Relaxed point defects in Si7Ge (I-43m)

Each is one defect in a periodic cell, named by the atoms that it adds and removes. Nearby atoms may have rearranged, and its site needn't be the most stable one. Unless it was free, the lattice is the bulk crystal's, which may come from another functional.

One Ge vacancy (Ge7Si56, charge +2), relaxed in r2SCAN+rVV10:
63
Lattice="0 0 -10.9182 0 10.9182 0 10.9182 0 0" pbc="T T T"
Si 2.752 2.753 -10.909
Si 8.151 2.761 -10.879
Si 2.759 8.152 -10.88
Si 9.584 4.086 -9.576
Si 1.369 6.807 -9.55
Si 6.824 6.826 -9.564
Si 4.084 9.586 -9.577
Si 6.806 1.371 -9.55
Si 4.09 4.091 -9.536
Ge 9.526 9.527 -9.483
Si 2.753 0.013 -8.168
Si 8.152 0.042 -8.161
Si 5.444 2.717 -8.204
Si 0.012 2.753 -8.169
Si 2.715 5.446 -8.204
Si 8.226 5.481 -8.187
Si 0.04 8.153 -8.161
Si 5.478 8.228 -8.188
Si 9.585 1.346 -6.837
Si 4.09 1.385 -6.83
Si 1.383 4.092 -6.83
Ge 6.84 4.09 -6.831
Ge 4.088 6.841 -6.83
Si 9.571 6.827 -6.815
Si 1.344 9.587 -6.836
Si 6.824 9.574 -6.816
Si 5.453 0.002 -5.466
Si 2.716 2.718 -5.475
Si 0 5.455 -5.466
Si 5.466 5.468 -5.454
Si 8.207 8.21 -5.483
Si 10.915 -0.001 -5.448
Si 8.226 2.734 -5.441
Si 2.731 8.228 -5.44
Si 1.37 1.371 -4.116
Si 6.824 1.358 -4.095
Ge 4.089 4.091 -4.08
Si 9.571 4.107 -4.095
Si 1.356 6.825 -4.096
Ge 6.835 6.838 -4.085
Si 4.104 9.574 -4.095
Si 9.551 9.553 -4.106
Si 2.758 0.042 -2.768
Si 0.041 2.76 -2.77
Si 10.869 8.157 -2.764
Si 8.156 10.872 -2.764
Si 5.478 2.734 -2.692
Si 8.207 5.439 -2.713
Si 2.732 5.481 -2.693
Si 5.437 8.21 -2.713
Ge 9.525 1.44 -1.396
Si 9.552 6.815 -1.368
Ge 1.437 9.525 -1.396
Si 6.814 9.554 -1.368
Si 4.084 1.345 -1.336
Si 1.344 4.085 -1.336
Si 6.825 4.107 -1.348
Si 4.106 6.827 -1.349
Si 10.732 10.735 -0.189
Si 5.472 -0.001 -0.004
Si 5.453 5.456 -0.001
Si 10.916 5.474 -0.004
Si 8.157 8.158 -0.05

One Ge vacancy (Ge7Si56, charge -2, atomic moments summing to 1 μB), relaxed in r2SCAN+rVV10:
63
Lattice="0 0 -10.9182 0 10.9182 0 10.9182 0 0" pbc="T T T"
Si 2.643 2.643 -10.886
Si 1.134 1.141 -9.781
Ge 9.683 9.684 -9.73
Si 6.796 1.349 -9.571
Si 4.044 4.047 -9.611
Si 9.557 4.059 -9.563
Si 1.348 6.799 -9.571
Si 6.818 6.818 -9.597
Si 4.055 9.557 -9.562
Si 2.642 0.037 -8.278
Si 0.032 2.645 -8.275
Si 8.192 0.002 -8.232
Si 5.391 2.682 -8.24
Si 2.68 5.393 -8.239
Si 8.2 5.462 -8.241
Si 0 8.194 -8.232
Si 5.463 8.202 -8.241
Si 4.044 1.312 -6.876
Si 9.557 1.358 -6.862
Si 1.309 4.047 -6.875
Ge 6.812 4.058 -6.864
Ge 4.056 6.817 -6.865
Si 9.55 6.821 -6.861
Si 1.359 9.557 -6.865
Si 6.821 9.551 -6.86
Si 2.68 2.683 -5.529
Si 8.2 2.682 -5.46
Si 5.437 5.442 -5.482
Si 10.907 5.435 -5.485
Si 2.679 8.202 -5.457
Si 8.202 8.202 -5.505
Si 5.435 10.911 -5.487
Si 10.898 10.896 -5.489
Si 1.349 1.35 -4.124
Si 6.817 1.327 -4.103
Ge 4.055 4.057 -4.107
Si 9.549 4.061 -4.099
Si 1.324 6.817 -4.104
Ge 6.817 6.822 -4.102
Si 9.538 9.541 -4.107
Si 4.061 9.552 -4.1
Si 2.687 0 -2.728
Si 0.001 2.69 -2.728
Si 5.461 2.681 -2.72
Si 8.201 5.419 -2.72
Si 2.68 5.463 -2.719
Si 5.414 8.203 -2.718
Si 10.901 8.184 -2.739
Si 8.183 10.904 -2.736
Si 4.056 1.358 -1.364
Si 1.358 4.058 -1.363
Si 6.822 4.061 -1.372
Si 4.06 6.821 -1.369
Si 9.538 6.815 -1.381
Si 6.812 9.541 -1.38
Ge 9.68 1.194 -1.24
Ge 1.19 9.677 -1.244
Si 8.19 2.69 0
Si 5.435 5.434 -0.012
Si 10.897 5.433 -0.024
Si 2.687 8.193 -0.003
Si 8.184 8.187 -0.018
Si 5.429 10.897 -0.023

One Ge vacancy (Ge7Si56, charge -4), loosely relaxed in r2SCAN+rVV10:
63
Lattice="0 0 -10.9182 0 10.9182 0 10.9182 0 0" pbc="T T T"
Si 2.579 2.582 -10.913
Si 8.241 8.243 -10.878
Si 0.955 0.957 -9.964
Ge 9.787 9.787 -9.694
Si 6.801 1.347 -9.576
Si 4.006 4.01 -9.643
Si 9.538 4.059 -9.567
Si 1.346 6.8 -9.575
Si 6.83 6.832 -9.604
Si 4.056 9.535 -9.564
Si 2.579 0.007 -8.335
Si 0.009 2.579 -8.338
Si 5.374 2.669 -8.257
Si 2.668 5.377 -8.253
Si 8.198 5.47 -8.233
Si 5.47 8.197 -8.229
Si 10.89 8.172 -8.224
Si 8.172 10.892 -8.222
Si 4.008 1.283 -6.915
Si 9.532 1.352 -6.86
Si 1.282 4.009 -6.914
Ge 6.799 4.052 -6.873
Ge 4.051 6.8 -6.868
Si 1.353 9.531 -6.862
Si 9.56 6.814 -6.838
Si 6.814 9.561 -6.836
Si 2.664 2.665 -5.546
Si 8.194 2.692 -5.451
Si 5.443 5.442 -5.479
Si 10.912 5.429 -5.49
Si 8.216 8.216 -5.484
Si 5.428 10.914 -5.49
Si 10.899 10.896 -5.494
Si 2.69 8.197 -5.448
Si 1.344 1.348 -4.117
Si 6.831 1.315 -4.089
Ge 4.048 4.053 -4.125
Si 9.557 4.086 -4.106
Si 1.315 6.832 -4.089
Ge 6.822 6.83 -4.096
Si 4.085 9.559 -4.103
Si 9.557 9.56 -4.073
Si 8.243 0.043 -2.679
Si 5.466 2.691 -2.728
Si 10.89 2.704 -2.746
Si 8.212 5.441 -2.706
Si 2.688 5.47 -2.725
Si 0.041 8.245 -2.681
Si 5.436 8.215 -2.7
Si 2.699 10.893 -2.748
Si 4.059 1.353 -1.385
Si 1.35 4.062 -1.382
Si 6.813 4.082 -1.364
Si 4.08 6.814 -1.359
Si 9.554 6.856 -1.367
Si 6.852 9.559 -1.364
Ge 9.786 1.231 -1.135
Ge 1.226 9.789 -1.134
Si 8.173 2.702 -0.029
Si 5.431 5.431 -0.01
Si 10.891 5.433 -0.026
Si 2.697 8.175 -0.027
Si 5.426 10.894 -0.023

One Ge vacancy (Ge7Si56, charge +1, atomic moments summing to 0.4 μB), loosely relaxed in r2SCAN+rVV10:
63
Lattice="0 0 -10.9182 0 10.9182 0 10.9182 0 0" pbc="T T T"
Si 2.743 2.742 -10.914
Si 8.161 2.743 -10.902
Si 2.74 8.164 -10.902
Si 0.073 0.077 -10.844
Si 6.809 1.365 -9.557
Si 4.087 4.089 -9.553
Si 9.571 4.077 -9.584
Si 1.363 6.811 -9.557
Si 6.831 6.833 -9.577
Si 4.076 9.573 -9.585
Ge 9.564 9.566 -9.543
Si 2.743 0.007 -8.179
Si 8.162 0.02 -8.179
Si 0.002 2.744 -8.177
Si 5.432 2.704 -8.219
Si 2.701 5.432 -8.218
Si 8.217 5.477 -8.193
Si 0.018 8.164 -8.179
Si 5.474 8.22 -8.194
Si 9.571 1.337 -6.844
Si 4.087 1.368 -6.834
Si 1.365 4.088 -6.833
Ge 6.828 4.078 -6.842
Ge 4.077 6.829 -6.843
Si 9.567 6.825 -6.825
Si 1.337 9.574 -6.845
Si 6.824 9.568 -6.825
Si 2.702 2.704 -5.489
Si 5.459 5.461 -5.46
Si 10.912 5.459 -5.463
Si 8.209 8.211 -5.484
Si 5.457 10.914 -5.463
Si 10.912 10.913 -5.455
Si 8.218 2.728 -5.444
Si 2.726 8.22 -5.445
Si 6.831 1.345 -4.089
Si 1.364 1.366 -4.111
Ge 4.077 4.078 -4.092
Si 9.567 4.098 -4.096
Si 1.344 6.833 -4.089
Ge 6.832 6.834 -4.089
Si 4.096 9.569 -4.096
Si 9.551 9.553 -4.1
Si 2.74 0.02 -2.757
Si 0.018 2.742 -2.757
Si 5.473 2.727 -2.701
Si 8.209 5.439 -2.711
Si 2.726 5.476 -2.702
Si 5.436 8.211 -2.711
Si 10.885 8.18 -2.743
Si 8.178 10.887 -2.743
Ge 9.564 1.38 -1.355
Si 6.823 4.097 -1.354
Si 4.095 6.825 -1.354
Si 9.551 6.823 -1.37
Ge 1.377 9.566 -1.355
Si 6.822 9.552 -1.37
Si 4.076 1.336 -1.348
Si 1.336 4.076 -1.347
Si 5.457 5.459 -0.008
Si 10.91 5.467 -0.009
Si 8.177 8.179 -0.035
Si 5.466 10.912 -0.009

One Ge vacancy (Ge7Si56, charge -1, atomic moments summing to 0.5 μB), relaxed in r2SCAN+rVV10:
63
Lattice="0 0 -10.9182 0 10.9182 0 10.9182 0 0" pbc="T T T"
Si 2.634 2.651 -10.879
Si 8.208 2.693 -10.908
Si 2.667 8.198 -10.897
Si 1.109 1.204 -9.729
Ge 9.742 9.63 -9.73
Si 6.81 1.345 -9.579
Si 4.055 4.044 -9.607
Si 9.554 4.073 -9.555
Si 1.355 6.776 -9.557
Si 6.82 6.831 -9.596
Si 4.045 9.573 -9.564
Si 2.629 0.044 -8.278
Si 8.231 0.013 -8.255
Si 0.022 2.685 -8.24
Si 5.404 2.679 -8.239
Si 2.699 5.387 -8.23
Si 8.189 5.47 -8.237
Si 0.025 8.169 -8.205
Si 5.454 8.21 -8.249
Si 4.051 1.312 -6.878
Si 9.558 1.365 -6.854
Si 1.327 4.059 -6.856
Ge 6.812 4.058 -6.863
Ge 4.064 6.82 -6.865
Si 9.54 6.817 -6.856
Si 1.364 9.561 -6.855
Si 6.832 9.55 -6.882
Si 2.695 2.682 -5.526
Si 8.189 2.681 -5.456
Si 5.436 5.44 -5.481
Si 10.904 5.437 -5.488
Si 2.686 8.204 -5.458
Si 8.186 8.199 -5.513
Si 5.437 10.914 -5.483
Si 10.897 10.898 -5.489
Si 6.821 1.324 -4.091
Si 1.346 1.358 -4.132
Ge 4.061 4.055 -4.103
Si 9.538 4.067 -4.111
Si 1.339 6.803 -4.119
Ge 6.805 6.823 -4.104
Si 4.048 9.548 -4.084
Si 9.523 9.54 -4.129
Si 0.018 2.727 -2.752
Si 10.845 8.13 -2.787
Si 2.651 0.019 -2.703
Si 5.45 2.671 -2.714
Si 8.18 5.406 -2.731
Si 2.687 5.465 -2.719
Si 5.417 8.212 -2.711
Si 8.199 10.898 -2.728
Si 6.819 4.048 -1.376
Si 1.364 4.07 -1.361
Si 4.055 6.832 -1.375
Si 9.519 6.784 -1.388
Si 6.818 9.548 -1.375
Ge 9.718 1.234 -1.276
Si 4.044 1.356 -1.347
Ge 1.14 9.571 -1.313
Si 5.436 5.441 -0.008
Si 10.896 5.434 -0.022
Si 8.197 8.185 -0.033
Si 5.432 10.899 -0.021

One Ge vacancy (Ge7Si56, charge -3, atomic moments summing to 0.5 μB), loosely relaxed in r2SCAN+rVV10:
63
Lattice="0 0 -10.9182 0 10.9182 0 10.9182 0 0" pbc="T T T"
Si 2.603 2.62 -10.906
Si 2.674 8.185 -10.911
Si 8.234 8.227 -10.894
Si 1.037 1.08 -9.843
Ge 9.828 9.732 -9.731
Si 6.818 1.343 -9.585
Si 4.029 4.021 -9.625
Si 9.531 4.065 -9.572
Si 1.342 6.782 -9.56
Si 6.827 6.833 -9.607
Si 4.057 9.551 -9.564
Si 2.606 0.017 -8.301
Si 10.917 2.627 -8.297
Si 5.395 2.666 -8.254
Si 2.684 5.378 -8.242
Si 8.189 5.471 -8.233
Si 5.465 8.199 -8.236
Si 10.902 8.159 -8.21
Si 8.208 10.894 -8.249
Si 4.028 1.296 -6.898
Si 9.535 1.351 -6.859
Si 1.3 4.027 -6.892
Ge 6.802 4.053 -6.87
Ge 4.057 6.807 -6.865
Si 1.352 9.535 -6.855
Si 6.82 9.562 -6.858
Si 9.547 6.814 -6.84
Si 2.68 2.675 -5.538
Si 8.188 2.688 -5.453
Si 5.44 5.441 -5.479
Si 10.899 5.43 -5.496
Si 8.195 8.21 -5.496
Si 5.429 10.917 -5.483
Si 10.893 10.893 -5.491
Si 2.69 8.199 -5.448
Si 6.829 1.313 -4.087
Si 1.337 1.36 -4.131
Ge 4.055 4.056 -4.113
Si 9.546 4.085 -4.115
Si 1.32 6.815 -4.107
Ge 6.81 6.829 -4.097
Si 4.061 9.559 -4.087
Si 9.532 9.553 -4.094
Si 10.89 2.717 -2.763
Si 2.665 0.006 -2.724
Si 8.239 0.037 -2.688
Si 5.463 2.685 -2.723
Si 8.191 5.425 -2.718
Si 2.688 5.472 -2.723
Si 5.428 8.223 -2.701
Si 10.898 8.186 -2.733
Si 4.055 1.356 -1.37
Si 1.348 4.065 -1.389
Si 6.811 4.071 -1.363
Si 4.064 6.832 -1.365
Si 9.53 6.822 -1.372
Si 6.849 9.557 -1.368
Ge 9.821 1.206 -1.172
Ge 1.17 9.686 -1.213
Si 8.197 2.688 -0.036
Si 5.425 5.44 -0.007
Si 10.892 5.429 -0.029
Si 5.434 10.896 -0.026

One Si vacancy (Ge8Si55, charge +2), relaxed in r2SCAN+rVV10:
63
Lattice="0 0 -10.9182 0 10.9182 0 10.9182 0 0" pbc="T T T"
Si 8.189 2.719 -10.871
Si 2.717 8.191 -10.873
Si 6.799 1.368 -9.553
Si 9.546 4.122 -9.569
Si 1.368 6.801 -9.553
Si 6.833 6.833 -9.566
Si 4.121 9.547 -9.57
Ge 9.571 9.573 -9.627
Si 4.102 4.102 -9.546
Ge 1.57 1.572 -9.349
Si 8.19 0.05 -8.203
Si 5.434 2.712 -8.209
Si 2.711 5.436 -8.209
Si 8.199 5.484 -8.218
Si 0.048 8.192 -8.203
Si 5.484 8.2 -8.219
Si 10.831 2.774 -8.148
Si 2.771 10.831 -8.149
Si 4.102 1.375 -6.818
Si 9.547 1.352 -6.8
Si 1.376 4.104 -6.818
Ge 6.831 4.086 -6.834
Ge 4.086 6.833 -6.834
Si 9.541 6.834 -6.849
Si 1.35 9.548 -6.8
Si 6.834 9.542 -6.85
Si 5.46 0 -5.461
Si 2.712 2.713 -5.486
Si -0.001 5.462 -5.46
Si 5.458 5.46 -5.462
Si 8.201 8.203 -5.497
Si 10.913 10.914 -5.452
Si 8.2 2.703 -5.437
Si 2.701 8.201 -5.437
Si 1.368 1.369 -4.121
Si 6.832 1.357 -4.088
Ge 4.087 4.087 -4.089
Si 9.542 4.073 -4.087
Si 1.357 6.832 -4.087
Ge 6.828 6.828 -4.094
Si 4.072 9.542 -4.088
Si 9.541 9.541 -4.122
Si 2.717 0.049 -2.73
Si 0.048 2.717 -2.73
Si 5.484 2.703 -2.719
Si 8.201 5.425 -2.72
Si 2.703 5.484 -2.72
Si 5.424 8.203 -2.721
Si 10.859 8.172 -2.749
Si 8.17 10.858 -2.75
Si 4.12 1.351 -1.374
Si 1.35 4.122 -1.374
Si 6.835 4.074 -1.38
Si 4.074 6.834 -1.381
Si 9.542 6.799 -1.38
Si 6.798 9.542 -1.38
Ge 9.571 1.294 -1.348
Ge 1.292 9.574 -1.347
Si 2.77 2.772 -0.09
Si 8.171 8.172 -0.064
Si 5.459 5.46 -0.003
Si 10.913 5.468 -0.007
Si 5.466 10.914 -0.008

One Si vacancy (Ge8Si55, charge -2, atomic moments summing to 1 μB), relaxed in r2SCAN+rVV10:
63
Lattice="0 0 -10.9182 0 10.9182 0 10.9182 0 0" pbc="T T T"
Si 5.453 0.005 -10.917
Si 2.674 2.676 -10.883
Si 8.212 2.721 -10.895
Si 5.455 5.457 -10.908
Si 2.72 8.211 -10.894
Si 8.205 8.206 -10.914
Ge 1.082 1.088 -9.836
Ge 9.688 9.687 -9.68
Si 4.066 4.067 -9.591
Si 6.838 6.841 -9.574
Si 6.821 1.373 -9.549
Si 9.573 4.088 -9.534
Si 1.371 6.82 -9.549
Si 4.086 9.576 -9.535
Si 2.673 0.039 -8.247
Si 8.211 0.027 -8.201
Si 0.037 2.678 -8.244
Si 5.411 2.702 -8.219
Si 2.702 5.413 -8.219
Si 8.217 5.49 -8.216
Si 0.026 8.211 -8.2
Si 5.488 8.22 -8.216
Si 4.065 1.33 -6.855
Si 1.33 4.068 -6.854
Si 9.574 1.388 -6.834
Ge 6.835 4.077 -6.844
Ge 4.078 6.833 -6.843
Si 9.571 6.843 -6.835
Si 1.385 9.576 -6.834
Si 6.842 9.574 -6.836
Si 0.003 0.005 -5.468
Si 5.455 0.013 -5.465
Si 2.702 2.702 -5.508
Si 0.013 5.457 -5.465
Si 5.459 5.458 -5.461
Si 8.224 8.226 -5.48
Si 8.218 2.705 -5.431
Si 2.705 8.219 -5.434
Si 6.839 1.347 -4.081
Si 1.372 1.373 -4.1
Ge 4.078 4.077 -4.086
Si 9.572 4.088 -4.079
Si 1.348 6.84 -4.083
Ge 6.839 6.839 -4.083
Si 4.085 9.573 -4.079
Si 9.565 9.566 -4.084
Si 2.72 0.027 -2.709
Si 8.205 0.007 -2.715
Si 0.026 2.722 -2.71
Si 5.489 2.705 -2.701
Si 8.224 5.442 -2.696
Si 2.704 5.489 -2.703
Si 0.007 8.205 -2.716
Si 5.441 8.226 -2.697
Si 9.565 6.837 -1.355
Si 6.835 9.565 -1.355
Si 4.087 1.387 -1.345
Si 1.386 4.088 -1.346
Si 6.842 4.087 -1.348
Si 4.085 6.843 -1.35
Ge 9.688 1.241 -1.234
Ge 1.242 9.685 -1.235
Si 0.002 5.452 0.001

One Si vacancy (Ge8Si55, charge -4), relaxed in r2SCAN+rVV10:
63
Lattice="0 0 -10.9182 0 10.9182 0 10.9182 0 0" pbc="T T T"
Si 2.635 2.638 -10.91
Si 5.455 5.454 -10.905
Si 8.254 8.254 -10.86
Ge 0.956 0.958 -9.964
Ge 9.78 9.778 -9.663
Si 6.825 1.368 -9.554
Si 4.039 4.039 -9.615
Si 1.366 6.825 -9.553
Si 6.851 6.854 -9.582
Si 9.552 4.089 -9.543
Si 4.086 9.553 -9.543
Si 2.636 0.012 -8.283
Si 0.01 2.638 -8.284
Si 5.401 2.689 -8.232
Si 2.689 5.402 -8.232
Si 8.215 5.496 -8.212
Si 5.493 8.217 -8.212
Si 10.912 8.19 -8.194
Si 8.191 10.913 -8.195
Si 4.039 1.307 -6.882
Si 1.307 4.04 -6.883
Si 9.553 1.378 -6.834
Ge 6.824 4.074 -6.848
Ge 4.072 6.825 -6.847
Si 9.58 6.833 -6.813
Si 1.377 9.553 -6.834
Si 6.834 9.58 -6.815
Si 0 0.001 -5.471
Si 5.455 0.017 -5.467
Si 2.688 2.69 -5.52
Si 0.017 5.454 -5.466
Si 5.461 5.462 -5.459
Si 8.236 8.237 -5.461
Si 8.215 2.709 -5.427
Si 2.709 8.217 -5.426
Si 6.851 1.34 -4.068
Si 1.367 1.368 -4.095
Ge 4.072 4.073 -4.096
Si 9.581 4.107 -4.088
Ge 6.844 6.846 -4.075
Si 1.339 6.853 -4.069
Si 4.106 9.583 -4.088
Si 9.579 9.579 -4.051
Si 8.254 0.061 -2.668
Si 5.493 2.71 -2.704
Si 10.913 2.727 -2.729
Si 2.71 5.497 -2.705
Si 8.238 5.459 -2.685
Si 5.457 8.239 -2.684
Si 0.059 8.254 -2.667
Si 2.725 10.914 -2.73
Si 4.086 1.378 -1.368
Si 1.378 4.088 -1.369
Si 6.834 4.107 -1.341
Si 4.107 6.835 -1.34
Si 9.578 6.871 -1.342
Si 6.871 9.579 -1.342
Ge 9.779 1.257 -1.142
Ge 1.256 9.779 -1.141
Si 5.45 0 -0.003
Si 8.191 2.727 -0.008
Si 0 5.451 -0.003
Si 2.725 8.191 -0.007

One Si vacancy (Ge8Si55, charge +1, atomic moments summing to 0.5 μB), loosely relaxed in r2SCAN+rVV10:
63
Lattice="0 0 -10.9182 0 10.9182 0 10.9182 0 0" pbc="T T T"
Si 8.201 2.725 -10.861
Si 5.454 5.455 -10.906
Si 2.723 8.203 -10.864
Ge 1.296 1.296 -9.626
Si 4.079 4.08 -9.563
Si 6.837 6.838 -9.568
Ge 9.609 9.613 -9.646
Si 6.799 1.375 -9.547
Si 9.561 4.114 -9.548
Si 1.374 6.801 -9.547
Si 4.113 9.56 -9.548
Si 8.201 0.061 -8.197
Si 5.421 2.715 -8.206
Si 10.884 2.728 -8.193
Si 2.714 5.423 -8.205
Si 8.206 5.491 -8.211
Si 0.058 8.204 -8.199
Si 5.49 8.208 -8.212
Si 2.726 10.885 -8.194
Si 4.079 1.357 -6.841
Si 9.561 1.374 -6.807
Si 1.358 4.08 -6.84
Ge 6.832 4.085 -6.836
Ge 4.085 6.833 -6.837
Si 9.551 6.841 -6.842
Si 1.373 9.561 -6.807
Si 6.84 9.552 -6.842
Si 5.455 0.016 -5.466
Si 10.917 0 -5.457
Si 2.715 2.715 -5.498
Si 0.014 5.456 -5.465
Si 5.46 5.462 -5.461
Si 8.21 8.211 -5.489
Si 8.206 2.71 -5.431
Si 2.709 8.207 -5.431
Si 1.374 1.375 -4.121
Si 6.837 1.355 -4.083
Ge 4.085 4.085 -4.089
Si 9.551 4.079 -4.08
Si 1.355 6.837 -4.083
Ge 6.831 6.831 -4.092
Si 4.08 9.551 -4.081
Si 9.551 9.551 -4.113
Si 2.723 0.059 -2.719
Si 0.058 2.723 -2.717
Si 5.489 2.71 -2.713
Si 8.21 5.434 -2.712
Si 2.709 5.49 -2.713
Si 5.433 8.21 -2.712
Si 10.873 8.186 -2.735
Si 8.184 10.872 -2.736
Si 4.114 1.373 -1.36
Si 1.372 4.114 -1.359
Si 6.841 4.08 -1.371
Si 4.08 6.841 -1.371
Si 9.551 6.809 -1.37
Si 6.806 9.552 -1.37
Ge 9.608 1.276 -1.309
Ge 1.276 9.613 -1.31
Si 5.462 0 -0.002
Si 2.727 2.728 -0.037
Si 10.917 5.464 -0.003
Si 8.184 8.186 -0.049

One Si vacancy (Ge8Si55, charge -1, atomic moments summing to 0.5 μB), relaxed in r2SCAN+rVV10:
63
Lattice="0 0 -10.9182 0 10.9182 0 10.9182 0 0" pbc="T T T"
Si 5.454 0.004 -10.916
Si 2.672 2.684 -10.875
Si 8.227 2.721 -10.882
Si 0.003 5.453 -10.916
Si 5.455 5.462 -10.902
Si 2.7 8.22 -10.866
Ge 1.072 1.139 -9.796
Ge 9.72 9.629 -9.678
Si 6.832 1.367 -9.555
Si 4.076 4.065 -9.585
Si 6.84 6.847 -9.572
Si 9.577 4.096 -9.528
Si 1.375 6.801 -9.535
Si 4.08 9.59 -9.532
Si 2.667 0.049 -8.244
Si 8.241 0.037 -8.216
Si 0.036 2.705 -8.218
Si 5.424 2.699 -8.218
Si 2.719 5.409 -8.21
Si 8.211 5.492 -8.213
Si 0.045 8.19 -8.175
Si 5.482 8.224 -8.221
Si 4.073 1.332 -6.856
Si 6.851 9.569 -6.851
Si 9.58 1.39 -6.829
Si 1.346 4.079 -6.839
Ge 6.834 4.078 -6.843
Ge 4.084 6.838 -6.841
Si 9.564 6.836 -6.831
Si 1.391 9.58 -6.828
Si 0.004 0.004 -5.468
Si 5.457 0.018 -5.46
Si 2.717 2.706 -5.507
Si 0.011 5.458 -5.465
Si 5.46 5.461 -5.461
Si 8.213 8.22 -5.488
Si 8.211 2.705 -5.433
Si 2.707 8.222 -5.432
Si 6.841 1.349 -4.074
Si 1.371 1.383 -4.113
Ge 4.084 4.08 -4.085
Si 9.563 4.09 -4.09
Si 1.358 6.832 -4.09
Ge 6.831 6.842 -4.082
Si 4.073 9.568 -4.065
Si 9.551 9.564 -4.105
Si 10.874 8.167 -2.751
Si 2.692 0.052 -2.689
Si 5.481 2.7 -2.698
Si 0.043 2.752 -2.731
Si 8.21 5.432 -2.707
Si 2.709 5.491 -2.701
Si 5.439 8.232 -2.69
Si 8.21 10.915 -2.717
Si 6.843 4.076 -1.353
Si 9.549 6.81 -1.361
Si 4.077 6.853 -1.353
Si 6.838 9.569 -1.353
Ge 9.705 1.271 -1.283
Si 4.081 1.387 -1.33
Si 1.392 4.096 -1.342
Ge 1.206 9.608 -1.293
Si 8.208 8.198 -0.011

One Si vacancy (Ge8Si55, charge -3, atomic moments summing to 0.5 μB), loosely relaxed in r2SCAN+rVV10:
63
Lattice="0 0 -10.9182 0 10.9182 0 10.9182 0 0" pbc="T T T"
Si 2.649 2.662 -10.905
Si 5.446 5.463 -10.903
Si 2.71 8.203 -10.881
Si 8.246 8.238 -10.877
Ge 1 1.035 -9.895
Ge 9.81 9.725 -9.692
Si 6.84 1.366 -9.562
Si 4.054 4.045 -9.603
Si 9.552 4.091 -9.55
Si 6.85 6.85 -9.583
Si 1.366 6.804 -9.536
Si 4.092 9.568 -9.533
Si 2.65 0.021 -8.261
Si 0.005 2.662 -8.263
Si 8.224 -0.001 -8.219
Si 5.418 2.689 -8.231
Si 2.706 5.398 -8.218
Si 8.213 5.493 -8.211
Si 0.008 8.181 -8.183
Si 5.495 8.216 -8.212
Si 4.054 1.317 -6.874
Si 1.32 4.049 -6.868
Si 9.557 1.373 -6.832
Ge 6.827 4.075 -6.847
Ge 4.078 6.831 -6.842
Si 9.572 6.835 -6.818
Si 1.382 9.554 -6.828
Si 6.84 9.583 -6.83
Si 5.45 0.022 -5.46
Si 2.702 2.697 -5.516
Si 0.006 5.455 -5.472
Si 5.459 5.462 -5.459
Si 8.221 8.232 -5.473
Si 0.002 10.914 -5.469
Si 8.211 2.709 -5.43
Si 2.71 8.218 -5.422
Si 6.852 1.336 -4.068
Si 1.358 1.384 -4.106
Ge 4.077 4.077 -4.09
Si 9.571 4.108 -4.096
Si 1.344 6.84 -4.08
Ge 6.831 6.85 -4.078
Si 4.084 9.582 -4.066
Si 9.557 9.578 -4.071
Si 2.697 0.034 -2.703
Si 8.253 0.057 -2.673
Si 5.492 2.708 -2.706
Si 10.913 2.745 -2.741
Si 8.215 5.449 -2.699
Si 2.71 5.497 -2.703
Si 0.003 8.212 -2.707
Si 5.45 8.244 -2.68
Si 4.09 1.384 -1.352
Si 1.376 4.093 -1.37
Si 9.554 6.843 -1.351
Si 6.83 4.101 -1.342
Si 4.087 6.852 -1.343
Si 6.869 9.579 -1.347
Ge 9.806 1.248 -1.172
Ge 1.226 9.693 -1.198
Si 5.458 -0.001 -0.002
Si 8.208 2.721 -0.014
Si 0 5.452 -0.007

One interstitial Ge atom (Ge9Si56, charge -2), loosely relaxed in r2SCAN+rVV10:
65
Lattice="0 0 -10.9182 0 10.9182 0 10.9182 0 0" pbc="T T T"
Si 8.162 2.761 -10.898
Si 2.757 8.161 -10.9
Si 4.185 4.172 -9.699
Si 6.814 1.37 -9.569
Si 9.561 4.13 -9.585
Si 1.376 6.807 -9.566
Si 6.822 6.826 -9.558
Ge 9.458 9.446 -9.636
Si 4.124 9.559 -9.587
Ge 2.28 2.386 -8.902
Ge 0.537 0.489 -8.778
Si 5.407 2.722 -8.288
Si 2.711 5.377 -8.284
Si 8.21 5.479 -8.225
Si 0.008 8.149 -8.201
Si 5.476 8.213 -8.229
Si 8.151 10.912 -8.208
Si 10.836 2.832 -8.12
Si 2.807 10.82 -8.113
Ge 6.827 4.061 -6.861
Ge 4.059 6.815 -6.868
Si 9.535 1.342 -6.817
Si 4.111 1.379 -6.834
Si 1.353 4.139 -6.795
Si 9.57 6.818 -6.817
Si 1.36 9.503 -6.788
Si 6.813 9.57 -6.824
Si 2.697 2.709 -5.498
Si 5.451 5.448 -5.498
Si 8.21 8.215 -5.5
Si 5.462 10.907 -5.453
Si 10.912 10.898 -5.468
Si 8.167 2.672 -5.442
Si 10.895 5.476 -5.42
Si 2.685 8.145 -5.422
Si 6.826 1.343 -4.087
Si 1.366 1.363 -4.129
Ge 4.088 4.086 -4.099
Si 9.548 4.076 -4.136
Si 1.348 6.825 -4.066
Ge 6.829 6.828 -4.116
Si 4.087 9.55 -4.143
Si 9.558 9.558 -4.106
Si 2.757 0.017 -2.797
Si 0.024 2.754 -2.796
Si 8.215 5.409 -2.76
Si 5.417 8.218 -2.759
Si 10.891 8.18 -2.751
Si 8.177 10.891 -2.754
Si 5.497 2.7 -2.737
Si 2.704 5.487 -2.727
Si 4.132 1.355 -1.416
Ge 9.558 1.409 -1.384
Si 1.36 4.123 -1.41
Si 6.84 4.103 -1.384
Si 4.107 6.841 -1.383
Si 9.551 6.798 -1.401
Si 6.805 9.546 -1.399
Ge 1.407 9.556 -1.386
Si 2.846 2.839 -0.194
Si 5.52 5.513 -0.061
Si 8.107 8.102 -0.082
Si 10.863 10.859 -0.057
Si 5.468 0.001 -0.027
Si 0.01 5.462 -0.026
